Relaxed structures from a DFT study of interstitial H near the interface of GeO2 on Ge(001)

They can include metastable forms and reference structures, such as a clean host or a free molecule. Learned potentials proposed many of the starting structures, and made any amorphous part.

A periodic cell (Ge124H7O63, charge +1), relaxed in r2SCAN:
194
Lattice="11.3532 0 0 0 11.3532 0 0.4811 -0.3806 28.5721" pbc="T T T"
H 4.363 9.26 0.045
O 5.014 4.819 0.101
O 5.788 0.564 0.59
O 3.166 2.819 0.816
O 8.583 8.223 0.782
H 11.153 5.421 1.014
Ge 7.216 1.363 1.301
Ge 2.035 7.428 1.269
Ge 9.766 9.468 1.3
Ge 1.972 1.643 1.428
Ge 4.286 4.02 1.502
Ge 10.187 4.35 1.513
Ge 3.87 9.155 1.469
Ge 7.458 7.102 1.645
Ge 0.202 8.39 2.642
Ge 8.609 11.184 2.636
Ge 0.185 2.744 2.743
Ge 2.948 5.628 2.732
Ge 3.063 11.168 2.682
Ge 5.924 2.783 2.82
Ge 5.742 8.346 2.843
Ge 8.751 5.587 3.01
Ge 4.498 1.244 4.138
Ge 10.078 1.256 4.074
Ge 1.535 9.872 4.13
Ge 1.558 4.191 4.178
Ge 10.226 7.037 4.25
Ge 7.194 9.851 4.155
Ge 7.27 4.162 4.302
Ge 4.404 6.899 4.261
Ge 3.028 2.712 5.51
Ge 8.686 8.449 5.55
Ge 8.718 2.683 5.587
Ge 2.969 8.413 5.562
Ge 0.126 11.25 5.569
Ge 5.863 11.248 5.643
Ge 5.822 5.538 5.694
Ge 0.209 5.575 5.671
Ge 1.576 1.329 6.952
Ge 7.297 1.301 7.043
Ge 4.407 4.085 7.04
Ge 10.112 4.13 7.02
Ge 7.284 7.016 6.992
Ge 4.41 9.813 6.997
Ge 10.084 9.836 7.018
Ge 1.617 6.996 7.058
Ge 2.986 -0.099 8.373
Ge 0.191 2.727 8.431
Ge 5.86 2.708 8.445
Ge 8.679 5.574 8.399
Ge 0.15 8.401 8.43
Ge 5.851 8.409 8.418
Ge 8.709 -0.1 8.466
Ge 3.013 5.535 8.453
Ge 4.389 1.303 9.821
Ge 7.277 4.165 9.828
Ge 4.473 6.946 9.837
Ge 10.085 6.97 9.849
Ge 1.588 9.838 9.806
Ge 10.142 1.314 9.879
Ge 1.585 4.133 9.889
Ge 7.28 9.814 9.852
Ge 5.844 -0.073 11.211
Ge 8.716 2.787 11.243
Ge 2.984 8.366 11.185
Ge 0.201 -0.144 11.279
Ge 3.034 2.721 11.304
Ge 5.865 5.536 11.288
Ge 11.499 5.564 11.279
Ge 8.679 8.385 11.289
Ge 4.619 9.606 12.504
Ge 7.218 1.404 12.59
Ge 1.589 1.297 12.711
Ge 4.426 4.161 12.737
Ge 10.103 4.168 12.746
Ge 7.275 6.938 12.714
Ge 1.582 7.001 12.656
Ge 10.128 9.806 12.685
H 3.68 10.436 13.638
Ge 8.632 -0.037 13.891
Ge 5.852 2.74 14.149
Ge 11.547 2.706 14.103
Ge 2.965 5.6 14.092
Ge 11.579 8.397 14.14
Ge 8.696 5.597 14.178
Ge 5.836 8.306 14.167
Ge 2.766 0.125 14.558
Ge 7.308 9.869 15.312
Ge 10.045 1.255 15.388
Ge 1.621 4.132 15.512
Ge 7.252 4.184 15.585
Ge 4.254 7.028 15.626
Ge 10.183 6.971 15.593
Ge 4.56 1.341 15.746
Ge 1.487 9.761 15.822
Ge 9.131 8.936 16.602
Ge 8.929 2.889 16.801
Ge 10.82 10.775 16.773
Ge 11.351 5.27 16.927
Ge 5.64 5.495 16.907
Ge 6.032 11.115 16.925
Ge 3.333 3.1 16.975
O 10.101 4.087 17.322
Ge 2.955 8.409 17.326
O 4.465 4.336 17.58
H 6.953 0.597 17.812
O 6.386 6.492 18.175
O 8.383 8.837 18.215
O 8.434 2.164 18.34
H 0.585 5.617 18.274
O 10.741 0.167 18.389
O 2.508 2.499 18.415
Ge 4.706 9.734 18.429
O 2.089 7.436 18.599
O 3.958 -0.245 19.254
O 10.675 7.507 19.329
O 6.738 3.928 19.568
Ge 9.192 8.394 19.703
O 5.517 8.763 19.675
O 1.089 9.755 19.671
Ge 8.238 3.031 19.841
Ge 6.355 7.229 19.772
Ge 0.949 8.017 19.819
Ge 11.053 10.797 19.944
Ge 2.593 2.965 20.102
O 9.636 4.008 20.174
O 3.846 4.151 20.328
O 1.115 3.783 20.489
O 7.96 7.448 20.475
O 9.711 9.834 20.56
Ge 5.506 4.412 20.74
Ge 3.964 0.238 20.927
O 5.612 6.145 20.935
O 11.474 0.747 20.982
O 2.823 1.542 21.079
O 8.038 1.917 21.167
O 5.587 0.738 21.325
Ge 10.946 3.911 21.327
O 1.239 7.612 21.489
O 3.511 10.212 21.878
Ge 6.574 1.926 22.132
O 10.87 5.459 22.081
O 5.904 3.548 22.207
O 10.679 2.768 22.611
O 5.697 8.411 22.585
Ge 11.216 1.11 22.674
Ge 0.421 6.746 22.793
Ge 4.426 9.493 23.177
O 10.027 0.008 23.258
O 3.408 2.821 23.59
O 10.449 7.582 23.624
O 1.272 0.977 23.7
O 7.713 6.429 23.716
O 6.987 1.524 23.758
Ge 6.122 7.181 23.789
O 1.707 6.253 23.876
H 3.934 3.528 23.986
O 4.679 6.144 23.965
O 3.225 8.627 24.101
O 5.019 10.835 24.13
Ge 3.189 6.937 24.545
Ge 2.109 2.23 24.591
Ge 9.247 6.737 24.616
O 7.915 10.347 24.64
Ge 6.554 0.094 24.656
Ge 9.512 -0.279 24.912
O 1.014 3.556 24.881
O 10.062 5.258 25.092
O 6.029 8.245 25.191
O 10.481 9.783 25.552
H 9.489 0.967 25.772
O 2.821 1.51 26.015
Ge 11.249 4.313 25.97
O 8.744 7.633 26.047
O 6.4 0.676 26.299
O 3.087 6.707 26.278
Ge 7.099 8.021 26.541
O 1.708 10.178 26.471
O 10.387 3.005 26.773
O 11.802 7.725 26.906
Ge 11.529 9.445 26.879
Ge 2.657 0.146 27.074
O 0.859 5.103 27.212
O 6.391 6.611 27.287
Ge 1.734 6.628 27.414
O 6.918 9.46 27.52
O 4.191 10.761 27.489
O 8.127 4.353 27.636
Ge 5.932 10.932 27.564
Ge 9.361 3.221 28.191
Ge 6.955 5.405 28.428
O 10.814 9.92 28.412
O 1.771 0.654 28.497
O 8.606 1.649 28.502

A periodic cell (Ge124H7O63, charge +1), relaxed in r2SCAN:
194
Lattice="11.3532 0 0 0 11.3532 0 0.4811 -0.3806 28.5721" pbc="T T T"
O 5.016 4.811 0.104
H 4.362 9.258 0.053
O 5.789 0.561 0.594
O 3.168 2.812 0.821
O 8.582 8.216 0.785
H 11.157 5.412 1.021
Ge 7.217 1.36 1.308
Ge 2.034 7.423 1.274
Ge 9.766 9.461 1.302
Ge 1.971 1.637 1.431
Ge 4.287 4.014 1.506
Ge 10.188 4.343 1.521
Ge 3.868 9.151 1.476
Ge 7.457 7.096 1.65
Ge 0.201 8.384 2.646
Ge 8.609 11.177 2.641
Ge 0.186 2.735 2.749
Ge 2.949 5.622 2.736
Ge 3.058 11.163 2.689
Ge 5.924 2.779 2.827
Ge 5.741 8.341 2.848
Ge 8.75 5.581 3.015
Ge 4.495 1.24 4.142
Ge 10.077 1.248 4.08
Ge 1.53 9.866 4.138
Ge 1.56 4.184 4.183
Ge 7.193 9.846 4.16
Ge 7.269 4.158 4.31
Ge 4.403 6.893 4.267
Ge 10.224 7.032 4.255
Ge 3.031 2.709 5.518
Ge 8.717 2.676 5.592
Ge 2.968 8.407 5.569
Ge 8.685 8.443 5.556
Ge 0.12 11.241 5.579
Ge 5.857 11.241 5.645
Ge 5.821 5.535 5.704
Ge 0.209 5.569 5.673
Ge 1.579 1.32 6.955
Ge 7.289 1.296 7.041
Ge 10.113 4.125 7.022
Ge 7.282 7.015 7.003
Ge 4.409 9.806 7.006
Ge 10.074 9.831 7.032
Ge 4.405 4.085 7.051
Ge 1.614 6.987 7.063
Ge 2.985 -0.106 8.382
Ge 0.195 2.72 8.428
Ge 8.681 5.569 8.402
Ge 0.15 8.392 8.434
Ge 5.85 8.406 8.432
Ge 5.861 2.704 8.451
Ge 3.018 5.542 8.467
Ge 8.677 11.239 8.473
Ge 4.401 1.291 9.826
Ge 7.279 4.164 9.833
Ge 1.595 9.816 9.812
Ge 10.123 1.31 9.853
Ge 1.587 4.127 9.89
Ge 4.464 6.959 9.86
Ge 10.083 6.965 9.855
Ge 7.248 9.821 9.887
Ge 8.725 2.781 11.238
Ge 3.017 8.398 11.227
Ge 11.526 11.197 11.234
Ge 5.788 -0.103 11.265
Ge 3.04 2.706 11.296
Ge 5.866 5.536 11.289
Ge 11.503 5.553 11.279
Ge 8.668 8.381 11.288
Ge 7.23 1.387 12.569
Ge 1.599 6.99 12.64
Ge 1.579 1.258 12.661
Ge 4.431 4.153 12.74
Ge 7.248 6.962 12.722
Ge 4.423 9.78 12.708
Ge 10.129 9.796 12.675
Ge 10.119 4.151 12.751
Ge 8.64 -0.044 13.887
Ge 11.579 2.667 14.102
Ge 5.939 2.784 14.13
Ge 2.987 5.601 14.096
Ge 5.794 8.357 14.146
Ge 11.574 8.36 14.12
Ge 2.772 10.985 14.092
Ge 8.706 5.613 14.162
H 3.695 0.691 15.068
Ge 7.34 9.835 15.303
Ge 10.056 1.244 15.381
Ge 1.662 4.1 15.494
Ge 7.299 4.215 15.609
Ge 10.202 6.938 15.591
Ge 4.289 7.032 15.623
Ge 1.501 9.716 15.795
Ge 4.871 1.506 15.933
Ge 9.171 8.912 16.593
Ge 10.85 10.766 16.75
Ge 8.97 2.89 16.809
Ge 11.398 5.243 16.914
Ge 5.672 5.524 16.924
Ge 3.372 3.151 17.02
Ge 6.161 11.056 17.004
Ge 2.974 8.389 17.314
O 10.176 4.045 17.35
O 4.452 4.428 17.63
H 7.118 0.445 17.933
H 0.643 5.634 18.244
O 6.44 6.504 18.188
O 8.407 8.835 18.202
O 8.445 2.173 18.342
O 10.78 0.165 18.363
O 2.532 2.525 18.436
Ge 4.702 9.732 18.437
O 2.11 7.446 18.609
O 3.962 -0.239 19.253
O 10.693 7.514 19.329
O 6.718 3.905 19.566
Ge 9.209 8.403 19.697
O 5.508 8.758 19.684
O 1.107 9.764 19.68
Ge 8.233 3.032 19.845
Ge 6.372 7.238 19.784
Ge 0.965 8.026 19.825
Ge 11.07 10.809 19.93
Ge 2.591 2.972 20.131
O 9.615 4.028 20.19
O 3.838 4.159 20.378
O 1.101 3.779 20.491
O 7.973 7.475 20.486
O 9.721 9.851 20.541
Ge 5.509 4.413 20.753
Ge 3.964 0.24 20.929
O 5.631 6.144 20.94
O 11.462 0.766 20.97
O 2.813 1.534 21.085
O 8.04 1.91 21.166
O 5.584 0.755 21.318
Ge 10.935 3.918 21.333
O 1.247 7.617 21.496
O 3.521 10.207 21.875
Ge 6.58 1.927 22.138
O 10.872 5.468 22.083
O 5.925 3.555 22.219
O 10.667 2.772 22.613
O 5.705 8.408 22.589
Ge 11.21 1.114 22.667
Ge 0.427 6.749 22.799
Ge 4.432 9.489 23.178
O 10.028 0.005 23.251
O 3.405 2.821 23.588
O 10.457 7.583 23.633
O 1.269 0.979 23.689
O 7.72 6.429 23.721
O 6.993 1.518 23.761
Ge 6.13 7.179 23.796
O 1.715 6.249 23.875
H 3.932 3.524 23.989
O 4.685 6.142 23.968
O 3.23 8.624 24.102
O 5.026 10.835 24.124
Ge 3.194 6.935 24.549
Ge 2.107 2.226 24.589
Ge 9.253 6.737 24.622
O 7.922 10.344 24.64
Ge 6.56 0.089 24.66
Ge 9.519 -0.281 24.909
O 1.012 3.551 24.883
O 10.066 5.255 25.095
O 6.035 8.244 25.197
O 10.49 9.782 25.549
H 9.497 0.966 25.766
O 2.82 1.499 26.008
Ge 11.25 4.309 25.976
O 8.748 7.633 26.053
O 6.405 0.669 26.303
O 3.09 6.703 26.281
Ge 7.103 8.016 26.549
O 1.712 10.17 26.476
O 10.388 3.001 26.778
O 11.804 7.719 26.903
Ge 11.531 9.439 26.88
Ge 2.659 0.141 27.076
O 0.862 5.098 27.215
O 6.395 6.603 27.288
Ge 1.736 6.624 27.419
O 6.919 9.454 27.527
O 4.194 10.759 27.489
O 8.131 4.348 27.642
Ge 5.934 10.928 27.57
Ge 9.364 3.215 28.198
Ge 6.956 5.399 28.433
O 10.813 9.911 28.412
O 1.773 0.652 28.496
O 8.607 1.644 28.508

A periodic cell (Ge124H7O63, net moment 1 μB), relaxed in r2SCAN:
194
Lattice="11.3532 0 0 0 11.3532 0 0.4811 -0.3806 28.5721" pbc="T T T"
H 4.356 9.257 0.039
O 5.013 4.818 0.101
O 5.785 0.568 0.582
O 3.158 2.83 0.81
O 8.579 8.23 0.78
H 11.147 5.421 1.003
Ge 7.21 1.366 1.301
Ge 2.029 7.431 1.275
Ge 9.762 9.474 1.303
Ge 1.966 1.651 1.422
Ge 4.281 4.024 1.504
Ge 10.182 4.355 1.516
Ge 3.866 9.159 1.465
Ge 7.456 7.109 1.646
Ge 0.199 8.397 2.647
Ge 8.606 11.19 2.642
Ge 0.181 2.75 2.746
Ge 2.946 5.634 2.74
Ge 3.061 11.176 2.674
Ge 5.918 2.786 2.822
Ge 5.738 8.354 2.844
Ge 8.748 5.594 3.012
Ge 4.491 1.248 4.137
Ge 10.075 1.263 4.077
Ge 1.534 9.888 4.123
Ge 1.555 4.196 4.181
Ge 10.222 7.044 4.25
Ge 7.19 9.858 4.157
Ge 7.264 4.169 4.299
Ge 4.403 6.907 4.264
Ge 3.027 2.72 5.52
Ge 8.712 2.692 5.591
Ge 2.969 8.433 5.561
Ge 8.684 8.455 5.559
Ge 0.13 11.258 5.573
Ge 5.855 11.253 5.648
Ge 5.822 5.544 5.702
Ge 0.207 5.586 5.676
Ge 1.578 1.335 6.96
Ge 7.287 1.31 7.039
Ge 4.404 4.094 7.047
Ge 10.109 4.137 7.018
Ge 1.615 7.02 7.046
Ge 7.282 7.021 7
Ge 4.41 9.818 7.008
Ge 10.089 9.845 7.015
Ge 2.99 -0.089 8.395
Ge 0.193 2.743 8.437
Ge 3.021 5.577 8.444
Ge 8.681 5.58 8.413
Ge 0.154 8.413 8.445
Ge 5.861 8.419 8.438
Ge 8.703 -0.098 8.455
Ge 5.849 2.706 8.463
Ge 7.27 4.172 9.832
Ge 1.597 9.838 9.824
Ge 4.396 1.298 9.855
Ge 10.126 1.323 9.857
Ge 1.589 4.184 9.858
Ge 4.46 6.976 9.854
Ge 10.084 6.983 9.86
Ge 7.285 9.841 9.857
Ge 3.019 8.406 11.241
Ge 5.82 -0.13 11.263
Ge 11.523 -0.138 11.264
Ge 2.999 2.755 11.278
Ge 8.709 2.782 11.251
Ge 5.855 5.546 11.297
Ge 11.509 5.58 11.29
Ge 8.676 8.404 11.301
Ge 1.551 1.319 12.641
Ge 7.22 1.386 12.587
Ge 4.444 4.137 12.741
Ge 10.104 4.167 12.738
Ge 1.589 7.024 12.659
Ge 7.242 6.975 12.715
Ge 4.456 9.757 12.692
Ge 10.158 9.784 12.706
H 4.285 1.19 12.858
Ge 8.643 -0.048 13.905
Ge 3.411 0.281 13.86
Ge 11.538 2.678 14.108
Ge 2.994 5.605 14.09
Ge 5.923 2.757 14.198
Ge 8.715 5.644 14.158
Ge 5.788 8.336 14.172
Ge 0.323 8.452 14.2
Ge 7.314 9.848 15.32
Ge 10.078 1.204 15.408
Ge 1.642 4.114 15.467
Ge 10.218 6.993 15.542
Ge 7.314 4.225 15.572
Ge 4.618 1.307 15.733
Ge 4.248 7.035 15.651
Ge 1.722 9.933 15.714
Ge 9.174 8.944 16.587
Ge 8.985 2.896 16.795
Ge 10.957 10.707 16.754
Ge 3.342 3.052 16.938
Ge 11.383 5.28 16.875
Ge 5.651 5.479 16.906
Ge 6.037 11.074 16.955
O 10.179 4.066 17.337
Ge 2.843 8.375 17.334
O 4.493 4.278 17.538
H 6.936 0.529 17.887
H 0.642 5.678 18.198
O 6.386 6.431 18.215
O 8.42 8.764 18.196
O 8.463 2.176 18.331
O 10.771 0.129 18.366
O 2.499 2.5 18.395
Ge 4.659 9.662 18.393
O 2.144 7.388 18.73
O 3.951 11.066 19.233
O 10.69 7.459 19.414
O 6.728 3.895 19.569
Ge 9.202 8.367 19.704
O 5.506 8.739 19.669
O 1.093 9.726 19.726
Ge 8.241 3.022 19.834
Ge 6.351 7.216 19.783
Ge 0.965 7.987 19.882
Ge 11.054 10.775 19.926
Ge 2.596 2.959 20.077
O 9.619 4.019 20.201
O 3.84 4.157 20.313
O 1.115 3.764 20.498
O 7.953 7.449 20.491
O 9.698 9.829 20.542
Ge 5.501 4.398 20.734
Ge 3.961 0.211 20.892
O 11.467 0.732 20.969
O 5.635 6.123 20.969
O 2.847 1.539 21.056
O 8.035 1.895 21.152
O 5.587 0.683 21.332
Ge 10.946 3.897 21.331
O 1.246 7.611 21.566
O 3.49 10.212 21.882
Ge 6.566 1.895 22.107
O 10.883 5.426 22.127
O 5.88 3.508 22.196
O 10.667 2.744 22.607
O 5.679 8.403 22.586
Ge 11.206 1.088 22.655
Ge 0.413 6.729 22.832
O 10.022 -0.017 23.25
Ge 4.408 9.489 23.17
O 3.384 2.819 23.576
O 10.429 7.564 23.646
O 1.258 0.96 23.694
O 6.987 1.5 23.738
O 7.691 6.41 23.731
Ge 6.103 7.17 23.784
O 1.679 6.247 23.949
H 3.909 3.527 23.969
O 4.659 6.135 23.977
O 3.212 8.622 24.104
O 5.008 10.816 24.145
Ge 6.547 0.082 24.645
Ge 2.091 2.219 24.576
Ge 9.224 6.721 24.628
Ge 3.178 6.939 24.567
O 7.908 10.333 24.645
Ge 9.506 -0.29 24.903
O 0.993 3.54 24.877
O 10.034 5.243 25.118
O 6.013 8.234 25.19
O 10.475 9.776 25.556
H 9.484 0.96 25.758
O 2.811 1.504 26.001
Ge 11.243 4.307 25.973
O 8.726 7.626 26.056
O 6.396 0.674 26.289
O 3.095 6.731 26.305
Ge 7.081 8.017 26.54
O 1.703 10.172 26.478
O 10.389 3 26.785
O 11.793 7.723 26.924
Ge 11.522 9.443 26.884
Ge 2.648 0.148 27.07
O 0.867 5.099 27.203
O 6.377 6.61 27.294
Ge 1.731 6.628 27.426
O 6.903 9.459 27.515
O 4.183 10.772 27.491
O 8.123 4.354 27.637
Ge 5.925 10.937 27.557
Ge 9.357 3.223 28.196
Ge 6.952 5.407 28.432
O 10.807 9.928 28.413
O 1.763 0.667 28.488
O 8.598 1.652 28.501

A periodic cell (Ge124H7O63, charge +1), relaxed in r2SCAN:
194
Lattice="11.3532 0 0 0 11.3532 0 0.4811 -0.3806 28.5721" pbc="T T T"
O 5.011 4.825 0.102
H 4.355 9.28 0.053
O 5.784 0.578 0.584
O 3.161 2.831 0.819
O 8.577 8.235 0.785
H 11.147 5.432 1.015
Ge 7.211 1.374 1.303
Ge 2.032 7.439 1.275
Ge 9.761 9.479 1.304
Ge 1.966 1.655 1.431
Ge 4.281 4.031 1.506
Ge 10.181 4.362 1.518
Ge 3.863 9.17 1.477
Ge 7.452 7.114 1.649
Ge 0.197 8.403 2.644
Ge 8.604 11.196 2.639
Ge 0.18 2.756 2.746
Ge 2.946 5.641 2.736
Ge 3.054 11.183 2.691
Ge 5.921 2.797 2.821
Ge 5.737 8.36 2.848
Ge 8.746 5.601 3.015
Ge 4.494 1.263 4.14
Ge 10.072 1.268 4.077
Ge 1.525 9.884 4.136
Ge 1.555 4.204 4.18
Ge 7.189 9.867 4.158
Ge 7.264 4.176 4.306
Ge 4.399 6.913 4.266
Ge 10.221 7.053 4.252
Ge 3.029 2.732 5.513
Ge 8.713 2.697 5.588
Ge 2.963 8.428 5.567
Ge 8.683 8.467 5.552
Ge 0.116 11.262 5.576
Ge 5.857 11.266 5.643
Ge 0.207 5.592 5.67
Ge 5.818 5.554 5.701
Ge 1.579 1.34 6.945
Ge 7.292 1.317 7.045
Ge 10.11 4.147 7.014
Ge 7.277 7.04 6.994
Ge 4.403 9.835 6.997
Ge 10.071 9.853 7.032
Ge 4.401 4.108 7.052
Ge 1.611 7.011 7.064
Ge 2.977 -0.086 8.38
Ge 0.198 2.743 8.413
Ge 5.854 2.72 8.448
Ge 8.679 5.597 8.389
Ge 0.149 8.419 8.437
Ge 5.848 8.441 8.418
Ge 8.683 -0.091 8.482
Ge 3.017 5.57 8.468
Ge 4.397 1.302 9.827
Ge 7.274 4.192 9.812
Ge 4.453 7.015 9.848
Ge 10.077 6.989 9.849
Ge 1.591 9.845 9.822
Ge 10.153 1.326 9.851
Ge 1.582 4.147 9.88
Ge 7.242 9.843 9.887
Ge 8.746 2.816 11.197
Ge 3.02 8.446 11.245
Ge 0.201 -0.119 11.268
Ge 5.763 -0.108 11.277
Ge 3.017 2.709 11.285
Ge 5.872 5.597 11.251
Ge 11.5 5.577 11.266
Ge 8.667 8.407 11.287
Ge 7.259 1.396 12.503
Ge 1.582 7.023 12.626
Ge 1.624 1.261 12.721
Ge 4.396 4.224 12.659
Ge 10.117 4.172 12.732
Ge 7.244 6.991 12.721
Ge 10.126 9.822 12.678
Ge 4.387 9.822 12.771
Ge 8.627 -0.019 13.889
Ge 6.071 2.991 13.937
Ge 11.568 2.688 14.08
Ge 2.964 5.626 14.077
Ge 8.706 5.631 14.146
Ge 11.564 8.377 14.121
Ge 5.779 8.362 14.16
Ge 2.923 11.158 14.266
H 5.136 1.883 14.798
Ge 7.309 9.87 15.306
Ge 10.075 1.242 15.372
Ge 1.619 4.141 15.47
Ge 7.319 4.24 15.625
Ge 4.258 7.018 15.633
Ge 10.181 6.973 15.584
Ge 1.516 9.731 15.754
Ge 4.268 1.015 15.94
Ge 9.15 8.951 16.587
Ge 10.873 10.765 16.748
Ge 8.971 2.866 16.791
Ge 11.36 5.27 16.909
Ge 5.618 5.461 16.909
Ge 3.259 3.057 16.964
Ge 6.044 11.037 16.986
O 10.126 4.076 17.321
Ge 2.931 8.375 17.311
O 4.561 4.144 17.491
H 6.859 0.627 17.867
O 6.296 6.453 18.218
O 8.371 8.825 18.187
O 8.442 2.152 18.322
H 0.606 5.615 18.251
O 10.795 0.169 18.361
O 2.408 2.558 18.427
Ge 4.687 9.664 18.45
O 2.077 7.411 18.601
O 3.944 11.072 19.237
O 10.66 7.501 19.316
O 6.806 3.947 19.588
Ge 9.181 8.398 19.678
O 5.477 8.72 19.725
O 1.091 9.734 19.674
Ge 8.283 3.011 19.834
Ge 6.34 7.2 19.81
Ge 0.935 7.997 19.817
Ge 11.067 10.795 19.924
Ge 2.613 2.979 20.118
O 9.712 3.948 20.148
O 3.912 4.131 20.243
O 7.959 7.447 20.462
O 9.701 9.849 20.517
O 1.192 3.828 20.625
Ge 5.548 4.384 20.749
Ge 3.978 0.216 20.908
O 11.488 0.739 20.973
O 5.649 6.109 21
O 2.865 1.542 21.064
O 8.064 1.886 21.148
O 5.617 0.688 21.287
Ge 10.967 3.897 21.362
O 1.217 7.58 21.485
O 3.51 10.204 21.871
Ge 6.598 1.873 22.108
O 10.829 5.442 22.114
O 5.902 3.482 22.201
O 10.661 2.737 22.621
O 5.691 8.398 22.586
Ge 11.22 1.085 22.669
Ge 0.4 6.732 22.802
O 10.043 -0.033 23.245
Ge 4.42 9.482 23.172
O 3.395 2.833 23.586
O 10.435 7.582 23.629
O 1.281 0.97 23.688
O 7.016 1.477 23.732
O 7.702 6.418 23.724
Ge 6.112 7.169 23.794
O 1.692 6.248 23.881
H 3.939 3.515 23.998
O 4.666 6.136 23.971
O 3.214 8.62 24.091
O 5.021 10.827 24.116
Ge 3.176 6.932 24.546
Ge 6.562 0.066 24.649
Ge 2.101 2.23 24.586
Ge 9.236 6.734 24.623
O 7.921 10.317 24.639
Ge 9.517 -0.3 24.901
O 0.995 3.547 24.874
O 10.056 5.26 25.102
O 6.019 8.242 25.191
O 10.486 9.772 25.556
H 9.489 0.958 25.743
O 2.815 1.514 26.011
Ge 11.245 4.312 25.974
O 8.733 7.633 26.052
O 6.406 0.667 26.285
O 3.081 6.713 26.28
Ge 7.089 8.022 26.543
O 1.707 10.181 26.477
O 10.382 3.007 26.78
O 11.799 7.726 26.921
Ge 11.53 9.446 26.889
Ge 2.653 0.153 27.076
O 0.863 5.099 27.21
O 6.38 6.615 27.291
Ge 1.733 6.627 27.422
O 6.909 9.462 27.52
O 4.19 10.773 27.483
O 8.124 4.364 27.64
Ge 5.93 10.94 27.562
Ge 9.357 3.23 28.197
Ge 6.95 5.413 28.433
O 10.81 9.929 28.415
O 1.769 0.664 28.498
O 8.601 1.659 28.504
